Relaxed surfaces of YMnW2O8 (P-1)

Miller indices refer to the conventional cell with roughly a = 5.2 Å, b = 5.9 Å, c = 10.1 Å, alpha = 90.5°, beta = 93.8°, gamma = 91.1°. A slab's termination, or an adsorbate's site, needn't be the most stable one. Unless it was free, the lattice is the bulk crystal's, which may come from another functional.

A (010) slab with H added as an adsorbate (1 H, 8 Mn, 64 O, 16 W and 8 Y atoms, net moment 1 μB), relaxed in r2SCAN+U with the first 32 atoms held:
97
Lattice="10.1328 0 0 -4.2538 10.0526 0 0 0 25.7584" pbc="T T F"
O 0.229 1.291 6.504
O 5.295 1.291 6.504
O 2.395 4.314 6.504
O 7.46 4.314 6.504
O 0.712 6.578 6.61
O 5.778 6.578 6.611
O -2.339 9.082 6.612
O 2.726 9.081 6.612
Mn -0.813 7.829 7.263
Mn 4.253 7.83 7.264
Y 3.846 2.803 7.408
Y 8.913 2.803 7.408
W 1.051 0.178 7.654
W 6.117 0.178 7.654
W 1.574 5.429 7.653
W 6.64 5.429 7.653
O 2.495 1.314 8.13
O 7.561 1.314 8.13
O 0.128 4.295 8.129
O 5.194 4.295 8.129
O -2.02 6.476 8.254
O 3.047 6.476 8.254
O 0.392 9.182 8.258
O 5.459 9.183 8.258
O -0.052 1.494 9.118
O 5.014 1.494 9.118
O 2.679 4.112 9.12
O 7.745 4.112 9.12
O 0.624 6.307 9.33
O 5.691 6.307 9.33
O -2.248 9.35 9.33
O 2.819 9.35 9.329
W 3.61 0.335 9.806
W 8.679 0.338 9.812
W -0.993 5.281 9.81
W 4.076 5.277 9.808
Mn 1.314 2.832 10.482
Mn 6.384 2.812 10.459
Y 1.725 7.828 10.515
Y 6.775 7.84 10.51
O 2.978 1.659 10.931
O 8.054 1.667 10.938
O 4.709 3.946 10.931
O -0.365 3.963 10.957
O -1.564 6.543 11.005
O 3.509 6.534 11.009
O -0.062 9.126 11.012
O 4.995 9.132 11.017
O 0.529 1.49 12.233
O 5.608 1.494 12.219
O 2.1 4.109 12.21
O 7.153 4.118 12.192
O 0.85 6.663 12.334
O 5.924 6.695 12.313
O -2.506 8.961 12.325
O 2.559 8.957 12.326
Y 3.833 2.806 12.745
Y 8.9 2.813 12.764
Mn 4.238 7.834 12.813
Mn -0.798 7.882 12.759
W 1.087 0.237 13.44
W 6.164 0.244 13.431
W 1.483 5.341 13.449
W 6.537 5.356 13.408
O 2.681 1.3 13.925
O 7.765 1.279 13.926
O 5.023 4.272 13.936
O 0.07 4.128 14.044
O -2.179 6.519 14.137
O 2.916 6.503 14.125
O 0.511 9.128 14.117
O 5.57 9.12 14.128
O 7.634 4.093 14.918
O 0.052 1.402 14.988
O 5.12 1.446 14.965
O 2.608 4.146 14.959
O 0.41 6.305 15.118
O 5.447 6.345 15.093
O -2.044 9.324 15.114
O 3.016 9.314 15.116
W -1.167 5.297 15.496
W 3.652 0.406 15.593
W 8.713 0.387 15.604
W 4.01 5.232 15.605
Mn 1.285 2.825 15.792
Mn 6.35 2.805 15.906
Y 1.685 7.822 15.854
Y 6.763 7.841 15.889
O 2.796 1.563 16.623
O 7.863 1.559 16.64
O 4.891 4.089 16.644
O -0.2 4.025 16.736
O 0.232 9.348 16.738
O 3.172 6.323 16.757
O -1.896 6.429 16.763
O 5.268 9.327 16.765
H -0.518 3.949 17.64

A (010) slab with H added as an adsorbate (1 H, 8 Mn, 64 O, 16 W and 8 Y atoms, net moment 1 μB), relaxed in r2SCAN+U with the first 32 atoms held:
97
Lattice="10.1328 0 0 -4.2538 10.0526 0 0 0 25.7584" pbc="T T F"
O 0.229 1.291 6.504
O 5.295 1.291 6.504
O 2.395 4.314 6.504
O 7.46 4.314 6.504
O 0.712 6.578 6.61
O 5.778 6.578 6.611
O -2.339 9.082 6.612
O 2.726 9.081 6.612
Mn -0.813 7.829 7.263
Mn 4.253 7.83 7.264
Y 3.846 2.803 7.408
Y 8.913 2.803 7.408
W 1.051 0.178 7.654
W 6.117 0.178 7.654
W 1.574 5.429 7.653
W 6.64 5.429 7.653
O 2.495 1.314 8.13
O 7.561 1.314 8.13
O 0.128 4.295 8.129
O 5.194 4.295 8.129
O -2.02 6.476 8.254
O 3.047 6.476 8.254
O 0.392 9.182 8.258
O 5.459 9.183 8.258
O -0.052 1.494 9.118
O 5.014 1.494 9.118
O 2.679 4.112 9.12
O 7.745 4.112 9.12
O 0.624 6.307 9.33
O 5.691 6.307 9.33
O -2.248 9.35 9.33
O 2.819 9.35 9.329
W 3.617 0.326 9.802
W 8.681 0.331 9.811
W -0.988 5.278 9.808
W 4.08 5.274 9.805
Mn 1.306 2.823 10.476
Mn 6.388 2.82 10.451
Y 1.735 7.825 10.53
Y 6.788 7.835 10.516
O 2.968 1.654 10.921
O 8.046 1.659 10.932
O -0.369 3.948 10.938
O 4.691 3.935 10.927
O -1.55 6.542 11.008
O 3.521 6.529 11.018
O -0.056 9.126 11.01
O 5.004 9.129 11.015
O 0.532 1.487 12.245
O 7.118 4.086 12.156
O 5.608 1.474 12.256
O 2.049 4.094 12.252
O 5.961 6.687 12.328
O 2.581 8.949 12.343
O -2.495 8.955 12.33
O 0.882 6.674 12.353
Y 3.806 2.794 12.724
Y 8.886 2.825 12.754
Mn -0.802 7.846 12.768
Mn 4.25 7.813 12.801
W 1.106 0.239 13.442
W 6.518 5.306 13.406
W 6.168 0.23 13.458
W 1.488 5.357 13.488
O 2.715 1.267 13.929
O 7.81 1.251 13.923
O 4.984 4.246 13.928
O -0.059 4.24 13.995
O -2.108 6.455 14.095
O 0.529 9.097 14.138
O 5.592 9.108 14.147
O 2.957 6.504 14.151
O 7.543 4.102 14.895
O 0.097 1.41 14.989
O 5.145 1.406 15.004
O 2.565 4.157 15.007
O 5.497 6.292 15.096
O -2.022 9.283 15.115
O 0.547 6.216 15.228
O 3.018 9.347 15.159
W -1.186 5.317 15.505
W 3.669 0.368 15.608
W 8.735 0.414 15.595
W 4.013 5.218 15.61
Mn 1.311 2.815 15.887
Mn 6.348 2.8 15.913
Y 1.723 7.805 15.897
Y 6.715 7.865 15.864
O 2.802 1.522 16.635
O 7.944 1.627 16.646
O 4.869 4.051 16.643
O -0.257 3.937 16.732
O -1.901 6.379 16.749
O 3.258 6.344 16.782
O 0.232 9.311 16.763
O 5.284 9.34 16.763
H -0.883 3.338 17.165

A (010) slab with H added as an adsorbate (1 H, 8 Mn, 64 O, 16 W and 8 Y atoms, net moment 1 μB), relaxed in r2SCAN+U with the first 32 atoms held:
97
Lattice="10.1328 0 0 -4.2538 10.0526 0 0 0 25.7584" pbc="T T F"
O 0.229 1.291 6.504
O 5.295 1.291 6.504
O 2.395 4.314 6.504
O 7.46 4.314 6.504
O 0.712 6.578 6.61
O 5.778 6.578 6.611
O -2.339 9.082 6.612
O 2.726 9.081 6.612
Mn -0.813 7.829 7.263
Mn 4.253 7.83 7.264
Y 3.846 2.803 7.408
Y 8.913 2.803 7.408
W 1.051 0.178 7.654
W 6.117 0.178 7.654
W 1.574 5.429 7.653
W 6.64 5.429 7.653
O 2.495 1.314 8.13
O 7.561 1.314 8.13
O 0.128 4.295 8.129
O 5.194 4.295 8.129
O -2.02 6.476 8.254
O 3.047 6.476 8.254
O 0.392 9.182 8.258
O 5.459 9.183 8.258
O -0.052 1.494 9.118
O 5.014 1.494 9.118
O 2.679 4.112 9.12
O 7.745 4.112 9.12
O 0.624 6.307 9.33
O 5.691 6.307 9.33
O -2.248 9.35 9.33
O 2.819 9.35 9.329
W 3.617 0.321 9.807
W 8.688 0.318 9.799
W -0.989 5.281 9.807
W 4.078 5.28 9.805
Mn 1.312 2.79 10.442
Mn 6.364 2.796 10.411
Y 1.722 7.829 10.537
Y 6.795 7.822 10.561
O 2.982 1.66 10.925
O 8.033 1.665 10.901
O -0.354 3.935 10.913
O 4.708 3.937 10.918
O -1.555 6.525 11.022
O 3.516 6.531 11.018
O -0.059 9.137 11.018
O 5.011 9.137 11.016
O 5.642 1.511 12.249
O 2.069 4.107 12.24
O 7.12 4.15 12.229
O 0.551 1.504 12.251
O 0.866 6.704 12.315
O 2.589 8.977 12.339
O 5.962 6.717 12.385
O -2.466 8.98 12.357
Y 3.853 2.793 12.722
Y 8.877 2.784 12.685
Mn -0.801 7.823 12.843
Mn 4.265 7.826 12.815
W 1.548 5.377 13.433
W 1.132 0.262 13.467
W 6.203 0.255 13.459
W 6.551 5.327 13.494
O 2.735 1.302 13.945
O 7.825 1.274 13.926
O -0.132 4.314 13.875
O 4.903 4.334 13.935
O 2.93 6.547 14.118
O 0.538 9.152 14.138
O 5.614 9.151 14.151
O -2.173 6.512 14.251
O 0.099 1.465 15.026
O 5.163 1.454 15.006
O 7.445 4.145 15.007
O 2.49 4.18 15.006
O 0.438 6.342 15.023
O -2.007 9.335 15.141
O 3.05 9.335 15.138
O 5.43 6.327 15.161
W -1.006 5.098 15.446
W 3.696 0.409 15.614
W 8.749 0.421 15.614
W 3.979 5.206 15.617
Y 1.697 7.827 15.84
Y 6.755 7.849 15.854
Mn 1.323 2.805 16.013
Mn 6.343 2.817 16.027
O 2.843 1.56 16.667
O 7.883 1.561 16.662
O -0.202 4.1 16.671
O 4.803 4.052 16.685
O 3.142 6.325 16.754
O 0.255 9.339 16.763
O 5.313 9.353 16.767
O -2.009 6.343 16.886
H -1.887 6.053 17.794

A (010) slab with H added as an adsorbate (1 H, 8 Mn, 64 O, 16 W and 8 Y atoms, net moment 1 μB), relaxed in r2SCAN+U with the first 32 atoms held:
97
Lattice="10.1328 0 0 -4.2538 10.0526 0 0 0 25.7584" pbc="T T F"
O 0.229 1.291 6.504
O 5.295 1.291 6.504
O 2.395 4.314 6.504
O 7.46 4.314 6.504
O 0.712 6.578 6.61
O 5.778 6.578 6.611
O -2.339 9.082 6.612
O 2.726 9.081 6.612
Mn -0.813 7.829 7.263
Mn 4.253 7.83 7.264
Y 3.846 2.803 7.408
Y 8.913 2.803 7.408
W 1.051 0.178 7.654
W 6.117 0.178 7.654
W 1.574 5.429 7.653
W 6.64 5.429 7.653
O 2.495 1.314 8.13
O 7.561 1.314 8.13
O 0.128 4.295 8.129
O 5.194 4.295 8.129
O -2.02 6.476 8.254
O 3.047 6.476 8.254
O 0.392 9.182 8.258
O 5.459 9.183 8.258
O -0.052 1.494 9.118
O 5.014 1.494 9.118
O 2.679 4.112 9.12
O 7.745 4.112 9.12
O 0.624 6.307 9.33
O 5.691 6.307 9.33
O -2.248 9.35 9.33
O 2.819 9.35 9.329
W 3.618 0.322 9.806
W 8.685 0.321 9.8
W -0.989 5.281 9.807
W 4.077 5.279 9.805
Mn 6.371 2.811 10.415
Mn 1.31 2.794 10.451
Y 1.722 7.829 10.532
Y 6.793 7.826 10.551
O 2.979 1.658 10.926
O 8.034 1.666 10.906
O -0.357 3.939 10.92
O 4.703 3.936 10.919
O -1.558 6.527 11.02
O 3.513 6.528 11.018
O -0.059 9.136 11.016
O 5.009 9.137 11.017
O 2.072 4.099 12.238
O 7.118 4.143 12.21
O 0.546 1.507 12.259
O 5.646 1.503 12.252
O 0.863 6.695 12.311
O 2.587 8.967 12.336
O 5.959 6.715 12.371
O -2.472 8.978 12.354
Y 3.852 2.788 12.721
Y 8.865 2.791 12.697
Mn -0.81 7.813 12.838
Mn 4.268 7.833 12.809
W 1.551 5.375 13.427
W 6.201 0.244 13.458
W 1.13 0.26 13.464
W 6.553 5.333 13.478
O 2.739 1.289 13.944
O 7.828 1.261 13.927
O -0.111 4.299 13.887
O 4.919 4.327 13.924
O 2.932 6.539 14.114
O 0.54 9.139 14.138
O -2.172 6.508 14.233
O 5.614 9.144 14.15
O 5.168 1.442 15.006
O 0.102 1.455 15.03
O 7.49 4.123 14.953
O 2.513 4.165 14.995
O 0.442 6.328 15.032
O 5.433 6.326 15.144
O -2.005 9.323 15.14
O 3.048 9.33 15.14
W -0.994 5.08 15.461
W 3.696 0.4 15.612
W 8.753 0.411 15.613
W 3.989 5.198 15.609
Y 1.7 7.818 15.842
Y 6.759 7.838 15.847
Mn 1.328 2.807 16.009
Mn 6.36 2.806 15.996
O 2.842 1.551 16.663
O 7.893 1.561 16.658
O 4.83 4.045 16.667
O -0.16 4.118 16.698
O 3.151 6.312 16.748
O 0.255 9.33 16.761
O 5.309 9.338 16.765
O -2.038 6.288 16.889
H -2.084 5.898 17.765

A (010) slab with H added as an adsorbate (1 H, 8 Mn, 64 O, 16 W and 8 Y atoms, net moment 1 μB), relaxed in r2SCAN+U with the first 32 atoms held:
97
Lattice="10.1328 0 0 -4.2538 10.0526 0 0 0 25.7584" pbc="T T F"
O 0.229 1.291 6.504
O 5.295 1.291 6.504
O 2.395 4.314 6.504
O 7.46 4.314 6.504
O 0.712 6.578 6.61
O 5.778 6.578 6.611
O -2.339 9.082 6.612
O 2.726 9.081 6.612
Mn -0.813 7.829 7.263
Mn 4.253 7.83 7.264
Y 3.846 2.803 7.408
Y 8.913 2.803 7.408
W 1.051 0.178 7.654
W 6.117 0.178 7.654
W 1.574 5.429 7.653
W 6.64 5.429 7.653
O 2.495 1.314 8.13
O 7.561 1.314 8.13
O 0.128 4.295 8.129
O 5.194 4.295 8.129
O -2.02 6.476 8.254
O 3.047 6.476 8.254
O 0.392 9.182 8.258
O 5.459 9.183 8.258
O -0.052 1.494 9.118
O 5.014 1.494 9.118
O 2.679 4.112 9.12
O 7.745 4.112 9.12
O 0.624 6.307 9.33
O 5.691 6.307 9.33
O -2.248 9.35 9.33
O 2.819 9.35 9.329
W 3.619 0.324 9.802
W 8.679 0.33 9.81
W -0.988 5.28 9.806
W 4.077 5.277 9.803
Mn 6.383 2.812 10.44
Mn 1.301 2.796 10.451
Y 1.728 7.821 10.547
Y 6.788 7.834 10.523
O 2.974 1.658 10.921
O 8.048 1.664 10.927
O -0.356 3.943 10.921
O 4.693 3.935 10.921
O -1.553 6.538 11.009
O 3.516 6.526 11.019
O -0.056 9.133 11.014
O 5.005 9.132 11.016
O 0.548 1.506 12.244
O 7.112 4.103 12.164
O 5.623 1.488 12.262
O 2.048 4.112 12.28
O 5.961 6.707 12.335
O -2.482 8.973 12.331
O 2.591 8.966 12.347
O 0.877 6.7 12.367
Y 3.824 2.796 12.716
Y 8.902 2.833 12.739
Mn -0.8 7.835 12.785
Mn 4.261 7.823 12.804
W 1.139 0.258 13.444
W 6.532 5.314 13.412
W 6.199 0.246 13.466
W 1.517 5.368 13.503
O 2.731 1.293 13.945
O 7.828 1.274 13.928
O -0.136 4.344 13.935
O 4.954 4.285 13.921
O -2.132 6.484 14.113
O 5.616 9.139 14.148
O 2.958 6.529 14.15
O 0.554 9.119 14.152
O 7.521 4.125 14.911
O 0.122 1.443 14.986
O 5.177 1.419 15.019
O 2.559 4.168 15.023
O 5.5 6.302 15.108
O -1.985 9.295 15.117
O 0.561 6.22 15.237
O 3.052 9.364 15.167
W -1.17 5.308 15.503
W 3.711 0.365 15.619
W 8.773 0.426 15.596
W 4.032 5.21 15.614
Mn 1.372 2.79 15.938
Mn 6.38 2.806 15.95
Y 1.749 7.81 15.892
Y 6.752 7.863 15.854
O 2.848 1.516 16.658
O 7.987 1.644 16.65
O -0.249 3.904 16.694
O 4.881 4.048 16.654
O -1.88 6.391 16.74
O 3.266 6.344 16.775
O 0.272 9.316 16.778
O 5.326 9.361 16.762
H -0.892 3.261 17.03

A (010) slab with H added as an adsorbate (1 H, 8 Mn, 64 O, 16 W and 8 Y atoms, net moment 1 μB), relaxed in r2SCAN+U with the first 32 atoms held:
97
Lattice="10.1328 0 0 -4.2538 10.0526 0 0 0 25.7584" pbc="T T F"
O 0.229 1.291 6.504
O 5.295 1.291 6.504
O 2.395 4.314 6.504
O 7.46 4.314 6.504
O 0.712 6.578 6.61
O 5.778 6.578 6.611
O -2.339 9.082 6.612
O 2.726 9.081 6.612
Mn -0.813 7.829 7.263
Mn 4.253 7.83 7.264
Y 3.846 2.803 7.408
Y 8.913 2.803 7.408
W 1.051 0.178 7.654
W 6.117 0.178 7.654
W 1.574 5.429 7.653
W 6.64 5.429 7.653
O 2.495 1.314 8.13
O 7.561 1.314 8.13
O 0.128 4.295 8.129
O 5.194 4.295 8.129
O -2.02 6.476 8.254
O 3.047 6.476 8.254
O 0.392 9.182 8.258
O 5.459 9.183 8.258
O -0.052 1.494 9.118
O 5.014 1.494 9.118
O 2.679 4.112 9.12
O 7.745 4.112 9.12
O 0.624 6.307 9.33
O 5.691 6.307 9.33
O -2.248 9.35 9.33
O 2.819 9.35 9.329
W 3.617 0.322 9.806
W 8.686 0.321 9.8
W -0.989 5.281 9.808
W 4.078 5.279 9.805
Mn 1.309 2.792 10.447
Mn 6.369 2.807 10.414
Y 1.722 7.829 10.534
Y 6.794 7.825 10.554
O 2.979 1.658 10.926
O 8.034 1.666 10.905
O -0.356 3.938 10.92
O 4.704 3.935 10.919
O -1.557 6.526 11.021
O 3.514 6.529 11.018
O -0.059 9.136 11.016
O 5.009 9.137 11.016
O 2.074 4.102 12.231
O 7.12 4.148 12.204
O 0.545 1.508 12.26
O 5.644 1.505 12.254
O 0.862 6.695 12.312
O 2.587 8.969 12.338
O 5.96 6.718 12.374
O -2.471 8.978 12.356
Y 3.853 2.788 12.722
Y 8.863 2.791 12.696
Mn -0.806 7.818 12.838
Mn 4.266 7.83 12.812
W 1.552 5.372 13.425
W 6.201 0.246 13.46
W 1.129 0.262 13.467
W 6.554 5.331 13.477
O 2.74 1.291 13.945
O 7.827 1.262 13.928
O -0.108 4.297 13.889
O 4.921 4.324 13.925
O 2.931 6.539 14.113
O 0.538 9.14 14.139
O -2.174 6.507 14.241
O 5.612 9.145 14.15
O 7.486 4.123 14.949
O 5.167 1.443 15.009
O 0.103 1.455 15.033
O 2.511 4.164 14.991
O 0.442 6.324 15.026
O 5.431 6.325 15.145
O -2.009 9.328 15.144
O 3.048 9.328 15.141
W -0.996 5.081 15.456
W 3.695 0.401 15.615
W 8.753 0.41 15.614
W 3.988 5.199 15.608
Y 1.697 7.817 15.839
Y 6.756 7.838 15.848
Mn 1.327 2.806 16.011
Mn 6.359 2.807 16.002
O 2.844 1.554 16.667
O 7.894 1.56 16.658
O 4.831 4.049 16.666
O -0.178 4.112 16.697
O 3.148 6.311 16.748
O 0.253 9.327 16.761
O 5.309 9.336 16.765
O -2.038 6.299 16.885
H -1.975 5.97 17.786

A (010) slab (8 Mn, 64 O, 16 W and 8 Y atoms), relaxed in r2SCAN+U with the first 32 atoms held:
96
Lattice="10.1328 0 0 -4.2538 10.0526 0 0 0 25.7584" pbc="T T F"
O 0.229 1.291 6.504
O 5.295 1.291 6.504
O 2.395 4.314 6.504
O 7.46 4.314 6.504
O 0.712 6.578 6.61
O 5.778 6.578 6.611
O -2.339 9.082 6.612
O 2.726 9.081 6.612
Mn -0.813 7.829 7.263
Mn 4.253 7.83 7.264
Y 3.846 2.803 7.408
Y 8.913 2.803 7.408
W 1.051 0.178 7.654
W 6.117 0.178 7.654
W 1.574 5.429 7.653
W 6.64 5.429 7.653
O 2.495 1.314 8.13
O 7.561 1.314 8.13
O 0.128 4.295 8.129
O 5.194 4.295 8.129
O -2.02 6.476 8.254
O 3.047 6.476 8.254
O 0.392 9.182 8.258
O 5.459 9.183 8.258
O -0.052 1.494 9.118
O 5.014 1.494 9.118
O 2.679 4.112 9.12
O 7.745 4.112 9.12
O 0.624 6.307 9.33
O 5.691 6.307 9.33
O -2.248 9.35 9.33
O 2.819 9.35 9.329
W 3.616 0.327 9.806
W 8.682 0.327 9.806
W -0.99 5.28 9.805
W 4.077 5.28 9.805
Mn 1.314 2.805 10.445
Mn 6.379 2.805 10.446
Y 1.719 7.83 10.533
Y 6.786 7.831 10.532
O 2.983 1.666 10.923
O 8.05 1.666 10.922
O -0.356 3.943 10.923
O 4.709 3.943 10.924
O -1.562 6.529 11.014
O 3.504 6.528 11.014
O -0.062 9.135 11.017
O 5.004 9.134 11.017
O 0.562 1.499 12.243
O 5.63 1.499 12.242
O 2.066 4.105 12.242
O 7.132 4.106 12.239
O 0.857 6.69 12.335
O 5.925 6.69 12.335
O -2.483 8.966 12.335
O 2.583 8.967 12.335
Y 3.847 2.802 12.726
Y 8.912 2.805 12.726
Mn -0.813 7.829 12.814
Mn 4.255 7.832 12.811
W 1.137 0.253 13.451
W 6.203 0.253 13.452
W 1.49 5.352 13.452
W 6.555 5.352 13.451
O 2.749 1.28 13.927
O 7.814 1.283 13.929
O -0.118 4.321 13.929
O 4.951 4.319 13.931
O -2.178 6.519 14.138
O 2.889 6.518 14.139
O 0.552 9.137 14.139
O 5.618 9.138 14.139
O 0.107 1.449 15.002
O 5.174 1.448 15.001
O 2.523 4.153 15
O 7.588 4.156 15
O 0.37 6.339 15.128
O 5.437 6.338 15.128
O -1.997 9.317 15.128
O 3.069 9.32 15.128
W 3.702 0.4 15.604
W 8.768 0.402 15.605
W -1.074 5.203 15.605
W 3.993 5.202 15.605
Y 1.72 7.829 15.849
Y 6.786 7.828 15.849
Mn 1.314 2.802 15.994
Mn 6.38 2.802 15.99
O 2.839 1.55 16.646
O 7.906 1.551 16.648
O -0.211 4.054 16.647
O 4.856 4.054 16.648
O -1.896 6.316 16.755
O 3.17 6.315 16.755
O 0.269 9.339 16.754
O 5.335 9.34 16.754
